Relaxed structures from a DFT study of the reaction Cl* + H* → HCl(g) (recombinative desorption) at neighbouring atoms of two dimers in one row (Ge-Cl and Ge-H) on otherwise H-covered Ge(001)-2×1, strained by +1.5% in its plane

They can include metastable forms and reference structures, such as a clean host or a free molecule. Learned potentials proposed many of the starting structures, and made any amorphous part.

A slab (ClGe112H47), relaxed in r2SCAN+rVV10 with the first 64 atoms held:
160
Lattice="16.241 0 0 0 16.241 0 0 0 25" pbc="T T F"
H 2.03 0.848 6
H 6.09 0.848 6
H 10.151 0.848 6
H 14.211 0.848 6
H 2.03 3.212 6
H 6.09 3.212 6
H 10.151 3.212 6
H 14.211 3.212 6
H 2.03 4.908 6
H 6.09 4.908 6
H 10.151 4.908 6
H 14.211 4.908 6
H 2.03 7.272 6
H 6.09 7.272 6
H 10.151 7.272 6
H 14.211 7.272 6
H 2.03 8.969 6
H 6.09 8.969 6
H 10.151 8.969 6
H 14.211 8.969 6
H 2.03 11.333 6
H 6.09 11.333 6
H 10.151 11.333 6
H 14.211 11.333 6
H 2.03 13.029 6
H 6.09 13.029 6
H 10.151 13.029 6
H 14.211 13.029 6
H 2.03 15.393 6
H 6.09 15.393 6
H 10.151 15.393 6
H 14.211 15.393 6
Ge 2.03 2.03 6.987
Ge 6.09 2.03 6.987
Ge 10.151 2.03 6.987
Ge 14.211 2.03 6.987
Ge 2.03 6.09 6.987
Ge 6.09 6.09 6.987
Ge 10.151 6.09 6.987
Ge 14.211 6.09 6.987
Ge 2.03 10.151 6.987
Ge 6.09 10.151 6.987
Ge 10.151 10.151 6.987
Ge 14.211 10.151 6.987
Ge 2.03 14.211 6.987
Ge 6.09 14.211 6.987
Ge 10.151 14.211 6.987
Ge 14.211 14.211 6.987
Ge 0 2.03 8.387
Ge 4.06 2.03 8.387
Ge 8.12 2.03 8.387
Ge 12.181 2.03 8.387
Ge 0 6.09 8.387
Ge 4.06 6.09 8.387
Ge 8.12 6.09 8.387
Ge 12.181 6.09 8.387
Ge 0 10.151 8.387
Ge 4.06 10.151 8.387
Ge 8.12 10.151 8.387
Ge 12.181 10.151 8.387
Ge 0 14.211 8.387
Ge 4.06 14.211 8.387
Ge 8.12 14.211 8.387
Ge 12.181 14.211 8.387
Ge 4.093 0 9.78
Ge 8.088 0 9.78
Ge 12.213 0 9.78
Ge 16.209 0 9.779
Ge 4.09 4.059 9.778
Ge 8.088 4.061 9.779
Ge 12.213 4.06 9.779
Ge 16.209 4.06 9.779
Ge 4.091 8.12 9.779
Ge 8.088 8.121 9.78
Ge 12.215 8.12 9.78
Ge 16.209 8.121 9.78
Ge 4.09 12.182 9.778
Ge 8.088 12.181 9.78
Ge 12.213 12.18 9.779
Ge 16.209 12.181 9.779
Ge 2.03 0 11.085
Ge 10.151 0 11.085
Ge 2.03 4.06 11.085
Ge 10.151 4.06 11.085
Ge 2.03 8.12 11.086
Ge 10.152 8.121 11.084
Ge 2.03 12.181 11.085
Ge 10.151 12.181 11.085
Ge 6.091 0 11.269
Ge 14.211 0 11.268
Ge 6.087 4.057 11.264
Ge 14.212 4.059 11.267
Ge 6.09 8.121 11.267
Ge 14.212 8.12 11.27
Ge 6.087 12.184 11.264
Ge 14.212 12.182 11.267
Ge 2.03 2.03 12.429
Ge 10.151 2.031 12.43
Ge 2.03 6.09 12.429
Ge 10.154 6.092 12.431
Ge 10.154 10.149 12.431
Ge 2.031 10.151 12.429
Ge 2.03 14.211 12.429
Ge 10.151 14.21 12.43
Ge 6.09 2.03 12.719
Ge 14.212 2.03 12.719
Ge 6.08 6.086 12.712
Ge 14.215 6.088 12.719
Ge 6.08 10.155 12.713
Ge 14.216 10.153 12.718
Ge 6.09 14.211 12.72
Ge 14.211 14.211 12.719
Ge 0.13 2.03 13.985
Ge 3.93 2.03 13.985
Ge 8.25 2.03 13.985
Ge 12.051 2.03 13.985
Ge 0.132 6.09 13.985
Ge 3.928 6.09 13.987
Ge 8.237 6.063 13.975
Ge 12.058 6.085 13.987
Ge 0.132 10.151 13.985
Ge 3.928 10.151 13.988
Ge 8.237 10.179 13.975
Ge 12.058 10.156 13.987
Ge 0.13 14.211 13.984
Ge 3.93 14.21 13.985
Ge 8.25 14.211 13.985
Ge 12.052 14.211 13.985
Ge 0.779 0 15.223
Ge 3.282 0 15.224
Ge 8.899 0 15.223
Ge 11.402 0 15.224
Ge 0.78 4.06 15.224
Ge 3.283 4.059 15.225
Ge 8.901 4.054 15.233
Ge 11.403 4.058 15.229
Ge 0.782 8.12 15.224
Ge 3.286 8.121 15.228
Ge 8.914 8.12 15.162
Ge 11.428 8.121 15.223
Ge 0.779 12.181 15.224
Ge 3.282 12.181 15.226
Ge 8.902 12.188 15.234
Ge 11.404 12.183 15.229
H 0.263 -0.001 16.673
H 3.797 0.001 16.674
H 8.384 0 16.674
H 11.917 0 16.674
H 0.264 4.059 16.674
H 3.798 4.06 16.675
H 8.379 4.061 16.679
H 11.918 4.06 16.678
H 0.264 8.12 16.673
H 3.801 8.121 16.677
H 11.884 8.121 16.691
H 0.262 12.18 16.674
H 3.796 12.182 16.676
H 8.379 12.18 16.679
H 11.92 12.183 16.678
Cl 8.172 8.119 17.227

A slab (Ge112H46), relaxed in r2SCAN+rVV10 with the first 64 atoms held:
158
Lattice="16.241 0 0 0 16.241 0 0 0 25" pbc="T T F"
H 2.03 0.848 6
H 6.09 0.848 6
H 10.151 0.848 6
H 14.211 0.848 6
H 2.03 3.212 6
H 6.09 3.212 6
H 10.151 3.212 6
H 14.211 3.212 6
H 2.03 4.908 6
H 6.09 4.908 6
H 10.151 4.908 6
H 14.211 4.908 6
H 2.03 7.272 6
H 6.09 7.272 6
H 10.151 7.272 6
H 14.211 7.272 6
H 2.03 8.969 6
H 6.09 8.969 6
H 10.151 8.969 6
H 14.211 8.969 6
H 2.03 11.333 6
H 6.09 11.333 6
H 10.151 11.333 6
H 14.211 11.333 6
H 2.03 13.029 6
H 6.09 13.029 6
H 10.151 13.029 6
H 14.211 13.029 6
H 2.03 15.393 6
H 6.09 15.393 6
H 10.151 15.393 6
H 14.211 15.393 6
Ge 2.03 2.03 6.987
Ge 6.09 2.03 6.987
Ge 10.151 2.03 6.987
Ge 14.211 2.03 6.987
Ge 2.03 6.09 6.987
Ge 6.09 6.09 6.987
Ge 10.151 6.09 6.987
Ge 14.211 6.09 6.987
Ge 2.03 10.151 6.987
Ge 6.09 10.151 6.987
Ge 10.151 10.151 6.987
Ge 14.211 10.151 6.987
Ge 2.03 14.211 6.987
Ge 6.09 14.211 6.987
Ge 10.151 14.211 6.987
Ge 14.211 14.211 6.987
Ge 0 2.03 8.387
Ge 4.06 2.03 8.387
Ge 8.12 2.03 8.387
Ge 12.181 2.03 8.387
Ge 0 6.09 8.387
Ge 4.06 6.09 8.387
Ge 8.12 6.09 8.387
Ge 12.181 6.09 8.387
Ge 0 10.151 8.387
Ge 4.06 10.151 8.387
Ge 8.12 10.151 8.387
Ge 12.181 10.151 8.387
Ge 0 14.211 8.387
Ge 4.06 14.211 8.387
Ge 8.12 14.211 8.387
Ge 12.181 14.211 8.387
Ge 4.098 0 9.782
Ge 8.09 0 9.783
Ge 12.211 0 9.782
Ge 16.209 0 9.779
Ge 4.087 4.059 9.772
Ge 8.084 4.061 9.775
Ge 12.217 4.062 9.778
Ge 16.211 4.06 9.776
Ge 4.094 8.123 9.777
Ge 8.09 8.123 9.781
Ge 12.225 8.123 9.776
Ge 16.212 8.122 9.777
Ge 4.09 12.183 9.776
Ge 8.079 12.177 9.785
Ge 12.202 12.171 9.795
Ge 16.206 12.182 9.778
Ge 2.032 -0.001 11.081
Ge 10.148 4.041 11.076
Ge 2.03 4.059 11.083
Ge 2.033 8.124 11.084
Ge 10.161 8.126 11.078
Ge 2.028 12.186 11.08
Ge 10.127 12.177 11.113
Ge 10.15 16.222 11.09
Ge 6.082 4.05 11.254
Ge 14.217 4.055 11.263
Ge 6.092 8.135 11.267
Ge 14.219 8.128 11.27
Ge 6.079 12.2 11.268
Ge 14.213 12.189 11.269
Ge 6.096 16.231 11.275
Ge 14.212 16.237 11.267
Ge 2.032 2.028 12.425
Ge 10.152 2.019 12.426
Ge 2.032 6.091 12.422
Ge 10.181 6.091 12.404
Ge 2.033 10.157 12.424
Ge 2.034 14.213 12.429
Ge 10.186 10.119 12.484
Ge 10.136 14.204 12.459
Ge 6.092 2.03 12.714
Ge 14.213 2.027 12.715
Ge 6.063 6.088 12.685
Ge 14.232 6.088 12.704
Ge 6.085 10.168 12.714
Ge 14.226 10.163 12.719
Ge 6.129 14.214 12.746
Ge 14.199 14.214 12.727
Ge 8.218 6.064 13.942
Ge 0.132 2.028 13.981
Ge 3.933 2.027 13.98
Ge 8.251 2.025 13.98
Ge 12.054 2.019 13.979
Ge 0.139 6.092 13.983
Ge 3.928 6.09 13.982
Ge 12.081 6.08 13.969
Ge 0.139 10.159 13.982
Ge 3.93 10.162 13.978
Ge 12.1 10.227 14.029
Ge 0.128 14.212 13.978
Ge 3.944 14.213 13.973
Ge 12.045 14.189 14
Ge 8.199 10.389 14.05
Ge 8.273 14.118 14.051
Ge 8.981 8.22 14.816
Ge 0.782 4.059 15.219
Ge 3.285 4.057 15.218
Ge 8.923 4.062 15.21
Ge 11.422 4.06 15.212
Ge 0.786 8.126 15.216
Ge 3.289 8.128 15.213
Ge 11.47 8.141 15.167
Ge 0.784 12.188 15.222
Ge 3.287 12.191 15.221
Ge 0.782 16.239 15.219
Ge 3.285 16.237 15.218
Ge 8.885 16.221 15.207
Ge 11.391 16.234 15.216
Ge 11.318 12.208 15.289
Ge 8.766 12.236 15.682
H 0.269 0.002 16.67
H 3.799 0.003 16.669
H 8.399 0.032 16.668
H 11.91 0.015 16.666
H 0.269 4.063 16.67
H 3.799 4.064 16.669
H 8.389 4.11 16.653
H 11.919 4.075 16.669
H 0.277 8.121 16.669
H 3.803 8.123 16.665
H 11.749 8.083 16.68
H 0.268 12.182 16.672
H 3.803 12.183 16.67
H 12.044 12.203 16.653

A slab (Ge112H46), relaxed in r2SCAN+rVV10 with the first 64 atoms held:
158
Lattice="16.241 0 0 0 16.241 0 0 0 25" pbc="T T F"
H 2.03 0.848 6
H 6.09 0.848 6
H 10.151 0.848 6
H 14.211 0.848 6
H 2.03 3.212 6
H 6.09 3.212 6
H 10.151 3.212 6
H 14.211 3.212 6
H 2.03 4.908 6
H 6.09 4.908 6
H 10.151 4.908 6
H 14.211 4.908 6
H 2.03 7.272 6
H 6.09 7.272 6
H 10.151 7.272 6
H 14.211 7.272 6
H 2.03 8.969 6
H 6.09 8.969 6
H 10.151 8.969 6
H 14.211 8.969 6
H 2.03 11.333 6
H 6.09 11.333 6
H 10.151 11.333 6
H 14.211 11.333 6
H 2.03 13.029 6
H 6.09 13.029 6
H 10.151 13.029 6
H 14.211 13.029 6
H 2.03 15.393 6
H 6.09 15.393 6
H 10.151 15.393 6
H 14.211 15.393 6
Ge 2.03 2.03 6.987
Ge 6.09 2.03 6.987
Ge 10.151 2.03 6.987
Ge 14.211 2.03 6.987
Ge 2.03 6.09 6.987
Ge 6.09 6.09 6.987
Ge 10.151 6.09 6.987
Ge 14.211 6.09 6.987
Ge 2.03 10.151 6.987
Ge 6.09 10.151 6.987
Ge 10.151 10.151 6.987
Ge 14.211 10.151 6.987
Ge 2.03 14.211 6.987
Ge 6.09 14.211 6.987
Ge 10.151 14.211 6.987
Ge 14.211 14.211 6.987
Ge 0 2.03 8.387
Ge 4.06 2.03 8.387
Ge 8.12 2.03 8.387
Ge 12.181 2.03 8.387
Ge 0 6.09 8.387
Ge 4.06 6.09 8.387
Ge 8.12 6.09 8.387
Ge 12.181 6.09 8.387
Ge 0 10.151 8.387
Ge 4.06 10.151 8.387
Ge 8.12 10.151 8.387
Ge 12.181 10.151 8.387
Ge 0 14.211 8.387
Ge 4.06 14.211 8.387
Ge 8.12 14.211 8.387
Ge 12.181 14.211 8.387
Ge 4.086 0.002 9.773
Ge 8.083 0 9.775
Ge 16.21 0.001 9.776
Ge 4.098 4.06 9.782
Ge 8.09 4.06 9.783
Ge 12.211 4.061 9.783
Ge 16.209 4.06 9.779
Ge 4.09 8.118 9.777
Ge 8.079 8.124 9.785
Ge 12.202 8.129 9.794
Ge 16.205 8.119 9.778
Ge 4.094 12.179 9.778
Ge 8.09 12.179 9.781
Ge 12.226 12.179 9.775
Ge 16.212 12.18 9.777
Ge 12.216 16.238 9.779
Ge 2.029 0.002 11.083
Ge 10.146 0.018 11.077
Ge 2.032 4.062 11.081
Ge 10.15 4.079 11.091
Ge 2.028 8.115 11.08
Ge 10.128 8.124 11.112
Ge 2.033 12.177 11.084
Ge 10.162 12.174 11.076
Ge 6.081 0.01 11.254
Ge 14.217 0.005 11.264
Ge 6.096 4.07 11.275
Ge 14.212 4.064 11.266
Ge 6.079 8.102 11.268
Ge 14.213 8.112 11.269
Ge 6.092 12.165 11.267
Ge 14.219 12.173 11.27
Ge 2.032 2.032 12.425
Ge 10.152 2.041 12.427
Ge 2.034 6.089 12.429
Ge 2.032 10.145 12.424
Ge 2.032 14.21 12.422
Ge 10.182 14.207 12.406
Ge 10.136 6.097 12.459
Ge 10.187 10.181 12.48
Ge 6.092 2.031 12.714
Ge 14.213 2.033 12.715
Ge 6.129 6.087 12.745
Ge 14.199 6.087 12.727
Ge 6.086 10.133 12.716
Ge 14.225 10.138 12.719
Ge 6.062 14.213 12.685
Ge 14.232 14.213 12.705
Ge 8.216 14.239 13.945
Ge 0.132 2.032 13.981
Ge 3.933 2.033 13.98
Ge 8.251 2.038 13.981
Ge 12.055 2.042 13.98
Ge 0.128 6.089 13.978
Ge 3.944 6.088 13.973
Ge 12.045 6.113 14
Ge 8.272 6.185 14.05
Ge 0.139 10.143 13.982
Ge 3.93 10.139 13.978
Ge 12.099 10.075 14.028
Ge 0.139 14.21 13.983
Ge 3.926 14.211 13.982
Ge 12.083 14.221 13.971
Ge 8.2 9.916 14.051
Ge 8.978 12.085 14.821
Ge 0.781 0.002 15.219
Ge 3.284 0.003 15.218
Ge 8.924 0.001 15.211
Ge 11.424 0.002 15.213
Ge 0.783 4.062 15.22
Ge 3.285 4.064 15.218
Ge 8.885 4.082 15.206
Ge 11.391 4.069 15.217
Ge 0.784 8.113 15.222
Ge 3.286 8.11 15.22
Ge 0.786 12.175 15.216
Ge 3.289 12.173 15.213
Ge 11.469 12.16 15.169
Ge 11.317 8.094 15.288
Ge 8.765 8.065 15.681
H 8.399 4.029 16.668
H 11.909 4.047 16.667
H 0.269 4.057 16.67
H 3.798 4.059 16.669
H 0.268 8.119 16.672
H 3.803 8.12 16.67
H 12.043 8.102 16.652
H 0.275 12.178 16.669
H 3.802 12.179 16.664
H 11.75 12.215 16.681
H 0.268 16.237 16.67
H 3.799 16.238 16.669
H 8.39 16.192 16.653
H 11.921 16.229 16.67

A slab (Ge112H48), relaxed in r2SCAN+rVV10 with the first 64 atoms held:
160
Lattice="16.241 0 0 0 16.241 0 0 0 25" pbc="T T F"
H 2.03 0.848 6
H 6.09 0.848 6
H 10.151 0.848 6
H 14.211 0.848 6
H 2.03 3.212 6
H 6.09 3.212 6
H 10.151 3.212 6
H 14.211 3.212 6
H 2.03 4.908 6
H 6.09 4.908 6
H 10.151 4.908 6
H 14.211 4.908 6
H 2.03 7.272 6
H 6.09 7.272 6
H 10.151 7.272 6
H 14.211 7.272 6
H 2.03 8.969 6
H 6.09 8.969 6
H 10.151 8.969 6
H 14.211 8.969 6
H 2.03 11.333 6
H 6.09 11.333 6
H 10.151 11.333 6
H 14.211 11.333 6
H 2.03 13.029 6
H 6.09 13.029 6
H 10.151 13.029 6
H 14.211 13.029 6
H 2.03 15.393 6
H 6.09 15.393 6
H 10.151 15.393 6
H 14.211 15.393 6
Ge 2.03 2.03 6.987
Ge 6.09 2.03 6.987
Ge 10.151 2.03 6.987
Ge 14.211 2.03 6.987
Ge 2.03 6.09 6.987
Ge 6.09 6.09 6.987
Ge 10.151 6.09 6.987
Ge 14.211 6.09 6.987
Ge 2.03 10.151 6.987
Ge 6.09 10.151 6.987
Ge 10.151 10.151 6.987
Ge 14.211 10.151 6.987
Ge 2.03 14.211 6.987
Ge 6.09 14.211 6.987
Ge 10.151 14.211 6.987
Ge 14.211 14.211 6.987
Ge 0 2.03 8.387
Ge 4.06 2.03 8.387
Ge 8.12 2.03 8.387
Ge 12.181 2.03 8.387
Ge 0 6.09 8.387
Ge 4.06 6.09 8.387
Ge 8.12 6.09 8.387
Ge 12.181 6.09 8.387
Ge 0 10.151 8.387
Ge 4.06 10.151 8.387
Ge 8.12 10.151 8.387
Ge 12.181 10.151 8.387
Ge 0 14.211 8.387
Ge 4.06 14.211 8.387
Ge 8.12 14.211 8.387
Ge 12.181 14.211 8.387
Ge 4.092 0 9.779
Ge 8.088 0 9.779
Ge 12.213 0 9.779
Ge 16.209 0 9.779
Ge 4.092 4.06 9.779
Ge 8.088 4.06 9.779
Ge 12.213 4.06 9.779
Ge 16.209 4.06 9.779
Ge 4.092 8.12 9.779
Ge 8.089 8.12 9.779
Ge 12.213 8.12 9.779
Ge 16.209 8.121 9.78
Ge 4.093 12.181 9.779
Ge 8.089 12.181 9.779
Ge 12.213 12.181 9.779
Ge 16.209 12.181 9.779
Ge 2.03 0 11.084
Ge 10.151 0 11.084
Ge 2.03 4.06 11.084
Ge 10.15 4.061 11.085
Ge 2.03 8.12 11.085
Ge 10.151 8.12 11.085
Ge 2.03 12.181 11.084
Ge 10.151 12.18 11.084
Ge 6.09 0 11.267
Ge 14.211 0 11.267
Ge 6.09 4.061 11.268
Ge 14.211 4.06 11.268
Ge 6.091 8.12 11.268
Ge 14.211 8.12 11.268
Ge 6.091 12.18 11.268
Ge 14.211 12.18 11.267
Ge 2.03 2.03 12.428
Ge 10.151 2.03 12.428
Ge 2.03 6.09 12.428
Ge 10.15 6.09 12.429
Ge 2.03 10.15 12.428
Ge 10.151 10.15 12.428
Ge 2.03 14.211 12.428
Ge 10.151 14.21 12.427
Ge 6.09 2.03 12.718
Ge 14.211 2.03 12.718
Ge 6.091 6.09 12.718
Ge 14.211 6.09 12.719
Ge 6.091 10.15 12.718
Ge 14.211 10.15 12.718
Ge 6.09 14.211 12.718
Ge 14.211 14.21 12.717
Ge 0.13 2.031 13.983
Ge 3.931 2.03 13.983
Ge 8.25 2.03 13.983
Ge 12.051 2.03 13.984
Ge 0.13 6.09 13.984
Ge 3.931 6.09 13.983
Ge 8.25 6.091 13.985
Ge 12.051 6.09 13.985
Ge 3.931 10.15 13.984
Ge 8.251 10.15 13.984
Ge 0.13 10.15 13.984
Ge 12.052 10.151 13.984
Ge 0.13 14.211 13.983
Ge 3.93 14.21 13.984
Ge 8.251 14.211 13.983
Ge 12.052 14.21 13.983
Ge 0.778 0 15.222
Ge 3.281 0 15.222
Ge 8.9 0 15.221
Ge 11.403 -0.001 15.221
Ge 0.78 4.06 15.223
Ge 3.282 4.06 15.222
Ge 8.898 4.06 15.222
Ge 11.401 4.06 15.224
Ge 0.779 8.12 15.223
Ge 3.282 8.12 15.223
Ge 8.9 8.12 15.225
Ge 11.403 8.121 15.223
Ge 0.778 12.181 15.222
Ge 3.281 12.18 15.223
Ge 8.9 12.18 15.221
Ge 11.403 12.181 15.223
H 0.264 -0.001 16.673
H 3.794 0.001 16.673
H 8.385 0 16.672
H 11.917 0 16.672
H 0.266 4.059 16.674
H 3.797 4.061 16.673
H 8.384 4.059 16.674
H 11.913 4.06 16.675
H 0.263 8.12 16.673
H 3.797 8.12 16.674
H 8.385 8.119 16.676
H 11.92 8.121 16.673
H 0.264 12.18 16.673
H 3.794 12.181 16.674
H 8.384 12.18 16.671
H 11.916 12.182 16.674

A slab (Ge112H46), relaxed in r2SCAN+rVV10 with the first 64 atoms held:
158
Lattice="16.241 0 0 0 16.241 0 0 0 25" pbc="T T F"
H 2.03 0.848 6
H 6.09 0.848 6
H 10.151 0.848 6
H 14.211 0.848 6
H 2.03 3.212 6
H 6.09 3.212 6
H 10.151 3.212 6
H 14.211 3.212 6
H 2.03 4.908 6
H 6.09 4.908 6
H 10.151 4.908 6
H 14.211 4.908 6
H 2.03 7.272 6
H 6.09 7.272 6
H 10.151 7.272 6
H 14.211 7.272 6
H 2.03 8.969 6
H 6.09 8.969 6
H 10.151 8.969 6
H 14.211 8.969 6
H 2.03 11.333 6
H 6.09 11.333 6
H 10.151 11.333 6
H 14.211 11.333 6
H 2.03 13.029 6
H 6.09 13.029 6
H 10.151 13.029 6
H 14.211 13.029 6
H 2.03 15.393 6
H 6.09 15.393 6
H 10.151 15.393 6
H 14.211 15.393 6
Ge 2.03 2.03 6.987
Ge 6.09 2.03 6.987
Ge 10.151 2.03 6.987
Ge 14.211 2.03 6.987
Ge 2.03 6.09 6.987
Ge 6.09 6.09 6.987
Ge 10.151 6.09 6.987
Ge 14.211 6.09 6.987
Ge 2.03 10.151 6.987
Ge 6.09 10.151 6.987
Ge 10.151 10.151 6.987
Ge 14.211 10.151 6.987
Ge 2.03 14.211 6.987
Ge 6.09 14.211 6.987
Ge 10.151 14.211 6.987
Ge 14.211 14.211 6.987
Ge 0 2.03 8.387
Ge 4.06 2.03 8.387
Ge 8.12 2.03 8.387
Ge 12.181 2.03 8.387
Ge 0 6.09 8.387
Ge 4.06 6.09 8.387
Ge 8.12 6.09 8.387
Ge 12.181 6.09 8.387
Ge 0 10.151 8.387
Ge 4.06 10.151 8.387
Ge 8.12 10.151 8.387
Ge 12.181 10.151 8.387
Ge 0 14.211 8.387
Ge 4.06 14.211 8.387
Ge 8.12 14.211 8.387
Ge 12.181 14.211 8.387
Ge 4.091 0 9.778
Ge 8.088 0 9.779
Ge 12.214 -0.001 9.78
Ge 16.21 0.001 9.778
Ge 4.091 4.06 9.778
Ge 8.088 4.061 9.779
Ge 12.214 4.061 9.78
Ge 16.21 4.06 9.778
Ge 4.092 8.12 9.778
Ge 8.089 8.122 9.782
Ge 12.214 8.122 9.783
Ge 16.21 8.12 9.778
Ge 4.092 12.181 9.778
Ge 8.088 12.18 9.782
Ge 12.214 12.178 9.783
Ge 16.21 12.181 9.778
Ge 2.03 0 11.084
Ge 10.15 0.001 11.083
Ge 2.03 4.06 11.084
Ge 10.149 4.059 11.083
Ge 2.031 8.12 11.084
Ge 10.148 8.124 11.093
Ge 2.03 12.181 11.084
Ge 10.148 12.179 11.094
Ge 6.089 0.002 11.264
Ge 14.214 0.002 11.266
Ge 6.089 4.058 11.264
Ge 14.214 4.059 11.266
Ge 6.089 8.119 11.267
Ge 14.215 8.119 11.268
Ge 6.089 12.183 11.267
Ge 14.215 12.182 11.268
Ge 2.031 2.03 12.428
Ge 10.151 2.03 12.425
Ge 2.03 6.09 12.427
Ge 10.159 6.095 12.431
Ge 2.032 10.151 12.426
Ge 2.031 14.211 12.427
Ge 10.159 14.208 12.432
Ge 10.179 10.151 12.456
Ge 6.09 2.03 12.716
Ge 14.212 2.03 12.718
Ge 6.087 6.088 12.714
Ge 14.216 6.087 12.716
Ge 6.082 10.151 12.716
Ge 14.224 10.151 12.716
Ge 6.087 14.214 12.714
Ge 14.216 14.214 12.716
Ge 0.131 2.03 13.984
Ge 3.931 2.03 13.983
Ge 8.251 2.03 13.978
Ge 12.052 2.03 13.981
Ge 0.132 6.09 13.984
Ge 3.93 6.089 13.982
Ge 8.241 6.089 13.982
Ge 12.061 6.087 13.986
Ge 0.136 10.151 13.984
Ge 3.929 10.151 13.983
Ge 8.229 10.152 13.998
Ge 12.086 10.151 14.007
Ge 0.132 14.212 13.984
Ge 3.931 14.212 13.982
Ge 8.241 14.212 13.981
Ge 12.062 14.214 13.986
Ge 0.78 0 15.223
Ge 3.283 0.001 15.222
Ge 8.898 0.002 15.214
Ge 11.4 0.002 15.221
Ge 0.78 4.06 15.223
Ge 3.283 4.059 15.222
Ge 8.898 4.058 15.214
Ge 11.4 4.059 15.22
Ge 0.782 8.12 15.222
Ge 3.285 8.119 15.221
Ge 8.887 8.118 15.24
Ge 11.412 8.117 15.221
Ge 0.782 12.182 15.222
Ge 3.285 12.182 15.221
Ge 8.888 12.185 15.241
Ge 11.412 12.185 15.222
H 0.266 -0.001 16.674
H 3.798 0.001 16.673
H 8.381 0.003 16.664
H 11.912 0.005 16.673
H 0.267 4.059 16.674
H 3.798 4.061 16.673
H 8.382 4.057 16.664
H 11.911 4.057 16.673
H 0.268 8.12 16.673
H 3.801 8.12 16.671
H 11.933 8.105 16.67
H 0.269 12.18 16.673
H 3.8 12.182 16.672
H 11.934 12.198 16.671
